Relaxed structures: I4/mcm Ta2Si(112) on C2/m TaAs2(10-1)

2 cells of Ta2Si(112) on 3 of TaAs2(10-1), with [1-10] along [101]; the film is strained by +1.6% and +0.0% in the plane and −0.2% along its normal. The learned potential PET-MAD placed the film on the substrate, for up to three pairs of terminations. DFT then relaxed up to 6 Å on each side of the interface, with the rest of the substrate held and the rest of the film rigid, and the same atoms of each slab alone.

The interface (48 As, 24 Si and 72 Ta atoms), relaxed in r2SCAN+rVV10:
144
Lattice="0 8.6994 0 -10.2184 0 0 0 0 40.32" pbc="T T F"
As -6.813 8.261 6.915
As -3.407 8.261 6.915
As -0.001 8.261 6.915
As -6.816 3.187 7.386
As -3.41 3.187 7.386
As -0.004 3.187 7.386
Ta -8.522 1.33 8.087
Ta -5.116 1.33 8.087
Ta -1.71 1.33 8.087
Ta -8.519 7.108 8.631
Ta -5.113 7.108 8.631
Ta -1.706 7.108 8.631
As -10.217 5.057 8.953
As -6.811 5.057 8.953
As -3.405 5.057 8.953
As -6.817 0.095 9.818
As -3.41 0.095 9.818
As -0.004 0.095 9.818
As -8.517 2.545 10.446
As -5.111 2.545 10.446
As -1.704 2.545 10.446
As -8.518 6.249 11.114
As -5.112 6.249 11.114
As -1.706 6.249 11.114
Ta -6.815 4.282 11.604
Ta -3.409 4.282 11.604
Ta -0.002 4.282 11.604
Ta -6.812 1.329 12.19
Ta -3.406 1.329 12.19
Ta 0 1.329 12.19
As -8.515 8.058 12.723
As -5.109 8.058 12.723
As -1.703 8.058 12.723
As -8.515 3.064 13.369
As -5.109 3.064 13.369
As -1.703 3.064 13.369
As -6.812 5.495 14.08
As -3.406 5.495 14.08
As 0 5.495 14.08
As -6.812 0.502 14.725
As -3.406 0.502 14.725
As 0 0.502 14.725
Ta -8.515 7.231 15.258
Ta -5.109 7.231 15.258
Ta -1.703 7.231 15.258
Ta -8.515 4.278 15.838
Ta -5.103 4.298 15.847
Ta -1.711 4.292 15.83
As -6.792 2.332 16.314
As -3.407 2.333 16.313
As -0.019 2.329 16.312
As -10.215 6.001 16.983
As -6.813 6.028 17.027
As -3.411 6.046 17.035
As -1.721 8.444 17.636
As -8.508 8.522 17.624
As -5.111 8.43 17.683
As -5.05 3.406 18.477
As -8.522 3.5 18.505
As -1.715 3.544 18.462
Ta -3.356 1.447 18.746
Ta -6.837 1.533 18.806
Ta -0.036 1.543 18.779
Ta -10.214 7.35 19.28
Ta -6.835 7.317 19.439
Ta -3.425 7.308 19.51
As -8.599 5.486 20.169
As -1.633 5.465 20.17
As -5.21 5.543 20.357
As -8.55 0.349 20.512
As -1.697 0.362 20.536
As -5.116 0.649 20.488
Ta -4.331 3.198 21.127
Ta -8.938 3.072 21.176
Ta -0.329 7.435 22.143
Ta -5.395 7.502 22.2
Ta -6.661 1.754 22.506
Ta -6.615 4.632 22.571
Ta -1.515 4.614 22.643
Si -9.209 5.302 22.638
Si -4.015 5.336 22.63
Si -9.281 0.991 22.741
Si -4.04 1.039 22.705
Ta -1.537 1.792 22.704
Ta -7.899 7.492 23.35
Ta -2.812 7.517 23.353
Ta -9.285 3.165 24.111
Ta -4.162 3.174 24.137
Ta -5.37 0.256 24.83
Si -7.927 0.996 24.788
Si -2.832 0.998 24.835
Si -7.941 5.322 24.794
Si -2.826 5.322 24.816
Ta -5.37 6.054 24.824
Ta -0.261 6.058 24.843
Ta -0.278 0.222 24.86
Ta -6.666 3.16 25.49
Ta -1.534 3.153 25.553
Ta -7.972 7.513 26.256
Ta -2.863 7.51 26.271
Si -6.682 0.964 26.999
Si -1.573 0.964 26.999
Ta -9.238 1.736 26.998
Ta -4.129 1.736 26.998
Ta -9.237 4.582 26.998
Ta -4.128 4.582 26.998
Si -6.681 5.352 27
Si -1.572 5.352 27
Ta -5.312 7.507 27.719
Ta -0.203 7.507 27.719
Ta -6.766 3.157 28.458
Ta -1.657 3.157 28.458
Ta -7.979 0.197 29.162
Ta -2.869 0.197 29.162
Si -5.43 0.997 29.153
Si -0.321 0.997 29.153
Si -5.43 5.318 29.154
Si -0.321 5.318 29.154
Ta -7.979 6.115 29.159
Ta -2.87 6.115 29.159
Ta -9.222 3.157 29.861
Ta -4.112 3.157 29.861
Ta -5.526 7.505 30.583
Ta -0.417 7.505 30.583
Si -9.254 0.957 31.291
Si -4.145 0.957 31.291
Ta -6.713 1.731 31.328
Ta -1.604 1.731 31.328
Ta -6.712 4.58 31.331
Ta -1.603 4.58 31.331
Si -9.254 5.357 31.291
Si -4.144 5.357 31.291
Ta -7.999 7.506 32.099
Ta -2.89 7.506 32.099
Ta -9.429 3.157 32.662
Ta -4.32 3.157 32.662
Ta -5.594 0.146 33.266
Ta -0.484 0.146 33.266
Ta -5.598 6.165 33.269
Ta -0.488 6.165 33.269
Si -8.164 1.011 33.535
Si -3.055 1.011 33.535
Si -8.168 5.301 33.538
Si -3.059 5.301 33.538

The strained slab of I4/mcm Ta2Si(112) alone (24 Si and 48 Ta atoms), relaxed in r2SCAN+rVV10:
72
Lattice="0 8.6994 0 -10.2184 0 0 0 0 25.6" pbc="T T F"
Ta -9.594 3.078 6.734
Ta -4.485 3.078 6.734
Ta -5.522 7.428 7.63
Ta -0.412 7.428 7.63
Si -9.152 0.855 7.789
Si -4.043 0.855 7.789
Si -9.153 5.301 7.789
Si -4.043 5.301 7.789
Ta -6.593 1.649 7.965
Ta -1.484 1.649 7.965
Ta -6.593 4.506 7.966
Ta -1.484 4.506 7.966
Ta -7.96 7.427 8.676
Ta -2.851 7.427 8.676
Ta -9.298 3.078 9.392
Ta -4.189 3.078 9.392
Ta -5.367 0.167 10.112
Ta -0.258 0.167 10.112
Si -7.949 0.926 10.095
Si -2.84 0.926 10.095
Si -7.949 5.23 10.095
Si -2.839 5.23 10.095
Ta -5.367 5.989 10.112
Ta -0.258 5.989 10.112
Ta -6.656 3.078 10.823
Ta -1.547 3.078 10.823
Ta -7.994 7.427 11.56
Ta -2.885 7.427 11.56
Si -6.699 0.884 12.291
Si -1.59 0.884 12.291
Ta -9.255 1.655 12.289
Ta -4.146 1.655 12.289
Ta -9.254 4.502 12.289
Ta -4.145 4.502 12.289
Si -6.698 5.272 12.292
Si -1.589 5.272 12.292
Ta -5.329 7.427 13.011
Ta -0.22 7.427 13.011
Ta -6.783 3.077 13.749
Ta -1.674 3.077 13.749
Si -5.447 0.916 14.445
Si -0.338 0.916 14.445
Si -5.448 5.238 14.446
Si -0.338 5.238 14.446
Ta -7.996 0.117 14.453
Ta -2.887 0.117 14.453
Ta -7.997 6.035 14.451
Ta -2.887 6.035 14.451
Ta -9.239 3.077 15.152
Ta -4.13 3.077 15.152
Ta -5.544 7.425 15.875
Ta -0.434 7.425 15.875
Si -9.271 0.877 16.583
Si -4.162 0.877 16.583
Ta -6.73 1.651 16.62
Ta -1.621 1.651 16.62
Ta -6.729 4.5 16.623
Ta -1.62 4.5 16.623
Si -9.271 5.277 16.583
Si -4.162 5.277 16.583
Ta -8.017 7.426 17.39
Ta -2.907 7.426 17.39
Ta -9.446 3.076 17.954
Ta -4.337 3.076 17.954
Ta -5.611 0.066 18.558
Ta -0.502 0.066 18.558
Ta -5.615 6.085 18.561
Ta -0.506 6.085 18.561
Si -8.181 0.931 18.827
Si -3.072 0.931 18.827
Si -8.186 5.221 18.83
Si -3.076 5.221 18.83

The interface (48 As, 24 Si and 72 Ta atoms), relaxed in r2SCAN+rVV10:
144
Lattice="0 8.6994 0 -10.2184 0 0 0 0 40.32" pbc="T T F"
As -6.813 8.261 6.924
As -3.407 8.261 6.924
As -0.001 8.261 6.924
As -6.816 3.187 7.395
As -3.41 3.187 7.395
As -0.004 3.187 7.395
Ta -8.522 1.33 8.097
Ta -5.116 1.33 8.097
Ta -1.71 1.33 8.097
Ta -8.519 7.108 8.64
Ta -5.113 7.108 8.64
Ta -1.706 7.108 8.64
As -10.217 5.057 8.963
As -6.811 5.057 8.963
As -3.405 5.057 8.963
As -6.817 0.095 9.828
As -3.41 0.095 9.828
As -0.004 0.095 9.828
As -8.517 2.545 10.455
As -5.111 2.545 10.455
As -1.704 2.545 10.455
As -8.518 6.249 11.124
As -5.112 6.249 11.124
As -1.706 6.249 11.124
Ta -6.815 4.282 11.614
Ta -3.409 4.282 11.614
Ta -0.002 4.282 11.614
Ta -6.812 1.329 12.2
Ta -3.406 1.329 12.2
Ta 0 1.329 12.2
As -8.515 8.058 12.733
As -5.109 8.058 12.733
As -1.703 8.058 12.733
As -8.515 3.064 13.378
As -5.109 3.064 13.378
As -1.703 3.064 13.378
As -6.812 5.495 14.089
As -3.406 5.495 14.089
As 0 5.495 14.089
As -6.812 0.502 14.735
As -3.406 0.502 14.735
As 0 0.502 14.735
Ta -8.515 7.231 15.268
Ta -5.109 7.231 15.268
Ta -1.703 7.231 15.268
Ta -8.508 4.287 15.835
Ta -1.7 4.276 15.797
Ta -5.121 4.281 15.868
As -10.189 2.313 16.323
As -3.435 2.313 16.343
As -6.808 2.316 16.377
As -3.408 5.997 16.992
As -10.207 6.052 16.971
As -6.817 6.019 17.054
As -1.737 8.508 17.645
As -5.11 8.444 17.732
As -8.485 8.474 17.661
As -1.696 3.45 18.298
As -8.568 3.431 18.408
As -5.086 3.497 18.548
Ta -3.398 1.51 18.845
Ta -0.019 1.48 18.8
Ta -6.802 1.503 18.881
Ta -3.375 7.233 19.393
Ta -0.032 7.346 19.368
Ta -6.824 7.247 19.54
As -1.601 5.363 19.696
As -8.742 5.477 20.034
As -8.537 0.388 20.444
As -4.935 5.281 20.386
As -1.834 0.327 20.611
As -4.979 0.364 20.634
Ta -7.204 4.659 21.729
Ta -2.382 4.672 21.945
Si -0.85 2.615 22.187
Ta -3.391 1.845 22.308
Si -5.995 2.47 22.269
Si -0.878 6.785 22.254
Si -6.054 6.915 22.322
Ta -8.594 7.434 22.336
Ta -8.526 1.913 22.442
Ta -3.455 7.659 22.42
Ta -9.758 4.68 23.133
Ta -4.801 4.678 23.123
Ta -0.987 0.35 23.669
Ta -6.075 0.344 23.818
Si -9.894 2.511 24.525
Si -4.747 2.497 24.521
Ta -2.177 3.269 24.548
Ta -7.321 6.123 24.542
Si -9.901 6.893 24.514
Ta -7.287 3.275 24.558
Ta -2.195 6.106 24.559
Si -4.772 6.869 24.55
Ta -8.574 0.35 25.188
Ta -3.421 0.334 25.233
Ta -9.869 4.7 26.003
Ta -4.769 4.686 26.038
Ta -6.036 1.772 26.708
Ta -0.943 1.78 26.709
Si -8.594 2.514 26.699
Si -3.486 2.517 26.704
Si -8.6 6.884 26.697
Si -3.493 6.867 26.711
Ta -6.036 7.611 26.712
Ta -0.95 7.608 26.706
Ta -7.233 4.696 27.432
Ta -2.123 4.696 27.432
Ta -8.686 0.346 28.17
Ta -3.577 0.346 28.17
Si -7.349 2.519 28.875
Si -2.24 2.519 28.875
Ta -9.903 3.315 28.865
Ta -4.794 3.315 28.865
Ta -9.901 6.074 28.866
Ta -4.792 6.074 28.866
Si -7.348 6.872 28.873
Si -2.239 6.872 28.873
Ta -6.037 0.345 29.545
Ta -0.928 0.345 29.545
Ta -7.427 4.694 30.34
Ta -2.318 4.694 30.34
Ta -8.652 1.769 31.035
Ta -3.543 1.769 31.035
Si -6.058 2.533 31.014
Si -0.949 2.533 31.014
Si -6.059 6.857 31.012
Si -0.95 6.857 31.012
Ta -8.654 7.618 31.03
Ta -3.545 7.618 31.03
Ta -9.882 4.695 31.83
Ta -4.773 4.695 31.83
Ta -6.142 0.344 32.436
Ta -1.033 0.344 32.436
Ta -7.534 3.283 33.014
Ta -2.425 3.283 33.014
Ta -7.529 6.109 33.016
Ta -2.419 6.109 33.016
Si -10.043 2.554 33.379
Si -4.933 2.554 33.379
Si -10.038 6.832 33.38
Si -4.929 6.832 33.38
Ta -8.665 0.345 33.5
Ta -3.555 0.345 33.5

The strained slab of I4/mcm Ta2Si(112) alone (24 Si and 48 Ta atoms), relaxed in r2SCAN+rVV10:
72
Lattice="0 8.6994 0 -10.2184 0 0 0 0 25.6" pbc="T T F"
Ta -7.341 4.761 7.122
Ta -2.232 4.761 7.122
Si -5.966 2.558 7.182
Si -0.857 2.558 7.181
Si -5.965 6.964 7.181
Si -0.857 6.964 7.181
Ta -8.467 1.824 7.545
Ta -3.358 1.825 7.544
Ta -8.466 7.7 7.547
Ta -3.357 7.701 7.548
Ta -9.878 4.761 8.096
Ta -4.769 4.761 8.096
Ta -6.07 0.411 8.704
Ta -0.961 0.411 8.704
Si -9.91 2.576 9.548
Si -4.801 2.576 9.548
Ta -7.329 3.315 9.531
Ta -2.22 3.315 9.531
Ta -7.33 6.208 9.531
Ta -2.22 6.207 9.53
Si -9.911 6.946 9.548
Si -4.801 6.946 9.548
Ta -8.555 0.411 10.239
Ta -3.446 0.411 10.239
Ta -9.9 4.761 11.037
Ta -4.791 4.761 11.037
Ta -6.062 1.833 11.728
Ta -0.953 1.833 11.728
Si -8.613 2.587 11.717
Si -3.504 2.587 11.717
Si -8.614 6.935 11.717
Si -3.504 6.935 11.717
Ta -6.062 7.688 11.728
Ta -0.953 7.688 11.728
Ta -7.255 4.761 12.439
Ta -2.146 4.761 12.439
Ta -8.709 0.411 13.177
Ta -3.599 0.411 13.177
Si -7.372 2.584 13.881
Si -2.262 2.584 13.881
Ta -9.926 3.381 13.872
Ta -4.816 3.381 13.872
Ta -9.924 6.139 13.873
Ta -4.814 6.139 13.873
Si -7.37 6.938 13.88
Si -2.261 6.938 13.88
Ta -6.06 0.41 14.552
Ta -0.95 0.41 14.552
Ta -7.45 4.759 15.347
Ta -2.341 4.759 15.347
Ta -8.675 1.834 16.042
Ta -3.566 1.834 16.042
Si -6.08 2.599 16.021
Si -0.971 2.599 16.021
Si -6.082 6.923 16.019
Si -0.973 6.923 16.019
Ta -8.676 7.684 16.037
Ta -3.567 7.684 16.037
Ta -9.905 4.761 16.836
Ta -4.796 4.761 16.836
Ta -6.164 0.41 17.442
Ta -1.055 0.41 17.442
Ta -7.556 3.349 18.02
Ta -2.447 3.349 18.02
Ta -7.551 6.175 18.022
Ta -2.442 6.175 18.022
Si -10.065 2.619 18.386
Si -4.956 2.619 18.386
Si -10.06 6.898 18.386
Si -4.951 6.898 18.386
Ta -8.687 0.411 18.507
Ta -3.578 0.411 18.507

The interface (48 As, 24 Si and 72 Ta atoms), relaxed in r2SCAN+rVV10:
144
Lattice="0 8.6994 0 -10.2184 0 0 0 0 40.32" pbc="T T F"
As -6.813 8.261 6.758
As -3.407 8.261 6.758
As -0.001 8.261 6.758
As -6.816 3.187 7.229
As -3.41 3.187 7.229
As -0.004 3.187 7.229
Ta -8.522 1.33 7.93
Ta -5.116 1.33 7.93
Ta -1.71 1.33 7.93
Ta -8.519 7.108 8.474
Ta -5.113 7.108 8.474
Ta -1.706 7.108 8.474
As -10.217 5.057 8.796
As -6.811 5.057 8.796
As -3.405 5.057 8.796
As -6.817 0.095 9.661
As -3.41 0.095 9.661
As -0.004 0.095 9.661
As -8.517 2.545 10.289
As -5.111 2.545 10.289
As -1.704 2.545 10.289
As -8.518 6.249 10.957
As -5.112 6.249 10.957
As -1.706 6.249 10.957
Ta -6.815 4.282 11.448
Ta -3.409 4.282 11.448
Ta -0.002 4.282 11.448
Ta -6.812 1.329 12.034
Ta -3.406 1.329 12.034
Ta 0 1.329 12.034
As -8.515 8.058 12.567
As -5.109 8.058 12.567
As -1.703 8.058 12.567
As -8.515 3.064 13.212
As -5.109 3.064 13.212
As -1.703 3.064 13.212
As -6.812 5.495 13.923
As -3.406 5.495 13.923
As 0 5.495 13.923
As -6.812 0.502 14.568
As -3.406 0.502 14.568
As 0 0.502 14.568
Ta -8.515 7.231 15.101
Ta -5.109 7.231 15.101
Ta -1.703 7.231 15.101
Ta -1.711 4.27 15.637
Ta -8.506 4.271 15.668
Ta -5.112 4.268 15.677
As -10.203 2.307 16.185
As -6.813 2.295 16.223
As -3.431 2.292 16.234
As -10.213 5.979 16.803
As -6.815 5.992 16.821
As -3.412 5.999 16.822
As -8.536 8.503 17.439
As -1.705 8.493 17.503
As -5.063 8.53 17.651
As -1.705 3.386 18.136
As -8.487 3.448 18.303
As -5.111 3.438 18.308
Ta -6.825 1.481 18.73
Ta -0.008 1.486 18.718
Ta -3.363 1.493 18.82
Ta -6.862 7.25 19.125
Ta -3.319 7.179 19.227
Ta -0.009 7.2 19.164
As -1.683 5.256 19.611
As -8.467 5.362 19.924
As -5.183 5.393 19.868
As -8.551 0.212 20.217
As -1.635 0.258 20.424
As -5.634 0.931 21.269
Si -4.17 2.875 21.512
Si -9.453 2.535 21.572
Ta -6.893 3.434 21.659
Si -4.279 7.04 21.679
Ta -1.662 3.525 21.771
Si -9.431 7.144 21.787
Ta -6.825 6.189 21.885
Ta -1.698 6.378 21.853
Ta -3.12 0.546 22.45
Ta -8.027 0.542 22.64
Ta -9.407 4.84 23.064
Ta -4.259 4.894 23.135
Ta -5.568 2.036 23.858
Ta -0.421 1.974 23.911
Si -2.998 2.71 23.851
Si -8.127 2.762 23.884
Si -8.153 7.037 23.942
Si -3.028 7.098 23.91
Ta -5.587 7.85 23.903
Ta -0.443 7.846 23.984
Ta -6.783 4.91 24.574
Ta -1.685 4.894 24.572
Ta -8.127 0.557 25.42
Ta -3.025 0.567 25.374
Ta -4.281 3.479 26.042
Ta -4.299 6.322 26.049
Si -6.829 2.736 26.059
Si -1.729 2.728 26.061
Ta -9.402 3.472 26.056
Ta -9.417 6.305 26.071
Si -6.846 7.072 26.072
Si -1.749 7.074 26.082
Ta -5.49 0.551 26.79
Ta -0.381 0.551 26.79
Ta -6.944 4.901 27.528
Ta -1.835 4.901 27.528
Ta -8.131 1.976 28.244
Ta -3.022 1.976 28.244
Si -5.575 2.746 28.246
Si -0.466 2.746 28.246
Si -5.576 7.057 28.246
Si -0.467 7.057 28.246
Ta -8.132 7.829 28.244
Ta -3.023 7.829 28.244
Ta -9.374 4.901 28.909
Ta -4.264 4.901 28.909
Ta -5.658 0.55 29.731
Ta -0.548 0.55 29.731
Si -9.434 2.7 30.41
Si -4.324 2.7 30.41
Ta -6.909 3.475 30.398
Ta -1.799 3.475 30.398
Ta -6.907 6.324 30.403
Ta -1.798 6.324 30.403
Si -9.432 7.103 30.409
Si -4.323 7.103 30.409
Ta -8.091 0.551 31.115
Ta -2.982 0.551 31.115
Ta -9.462 4.902 31.759
Ta -4.353 4.902 31.759
Ta -5.702 1.952 32.538
Ta -0.593 1.952 32.538
Ta -5.707 7.849 32.53
Ta -0.598 7.849 32.53
Si -8.249 2.806 32.728
Si -3.14 2.806 32.728
Si -8.254 6.996 32.735
Si -3.144 6.996 32.735
Ta -6.746 4.903 32.89
Ta -1.637 4.903 32.89
Ta -8.02 0.554 33.759
Ta -2.911 0.554 33.759

The strained slab of I4/mcm Ta2Si(112) alone (24 Si and 48 Ta atoms), relaxed in r2SCAN+rVV10:
72
Lattice="0 8.6994 0 -10.2184 0 0 0 0 25.6" pbc="T T F"
Si -9.284 2.702 6.723
Si -4.176 2.702 6.723
Si -9.286 7.155 6.723
Si -4.177 7.155 6.723
Ta -6.748 3.582 7.012
Ta -1.638 3.582 7.012
Ta -6.75 6.277 7.011
Ta -1.64 6.276 7.011
Ta -7.962 0.578 7.639
Ta -2.853 0.579 7.639
Ta -9.39 4.928 8.113
Ta -4.281 4.928 8.114
Ta -5.633 2.007 8.941
Ta -0.524 2.007 8.941
Ta -5.633 7.849 8.942
Ta -0.524 7.849 8.942
Si -8.189 2.77 8.988
Si -3.079 2.77 8.988
Si -8.189 7.087 8.989
Si -3.079 7.087 8.989
Ta -6.781 4.928 9.682
Ta -1.672 4.928 9.682
Ta -8.158 0.579 10.45
Ta -3.049 0.579 10.45
Si -6.862 2.751 11.141
Si -1.753 2.75 11.14
Ta -9.421 3.503 11.131
Ta -4.312 3.503 11.131
Ta -9.421 6.353 11.131
Ta -4.312 6.353 11.131
Si -6.863 7.105 11.141
Si -1.754 7.105 11.141
Ta -5.523 0.578 11.857
Ta -0.414 0.578 11.857
Ta -6.977 4.927 12.595
Ta -1.868 4.927 12.595
Ta -8.164 2.002 13.311
Ta -3.054 2.002 13.311
Si -5.608 2.772 13.313
Si -0.499 2.772 13.313
Si -5.609 7.084 13.313
Si -0.5 7.084 13.313
Ta -8.165 7.855 13.311
Ta -3.056 7.855 13.311
Ta -9.407 4.928 13.976
Ta -4.297 4.928 13.976
Ta -5.691 0.577 14.798
Ta -0.581 0.577 14.798
Si -9.467 2.726 15.477
Si -4.357 2.726 15.477
Ta -6.941 3.502 15.465
Ta -1.832 3.502 15.465
Ta -6.94 6.351 15.47
Ta -1.831 6.351 15.47
Si -9.465 7.13 15.476
Si -4.356 7.13 15.476
Ta -8.124 0.578 16.182
Ta -3.015 0.578 16.182
Ta -9.495 4.929 16.826
Ta -4.386 4.929 16.826
Ta -5.735 1.979 17.605
Ta -0.626 1.979 17.605
Ta -5.74 7.876 17.597
Ta -0.63 7.876 17.597
Si -8.282 2.833 17.795
Si -3.173 2.833 17.795
Si -8.286 7.022 17.802
Si -3.177 7.022 17.802
Ta -6.779 4.929 17.957
Ta -1.669 4.929 17.957
Ta -8.053 0.58 18.826
Ta -2.944 0.58 18.826
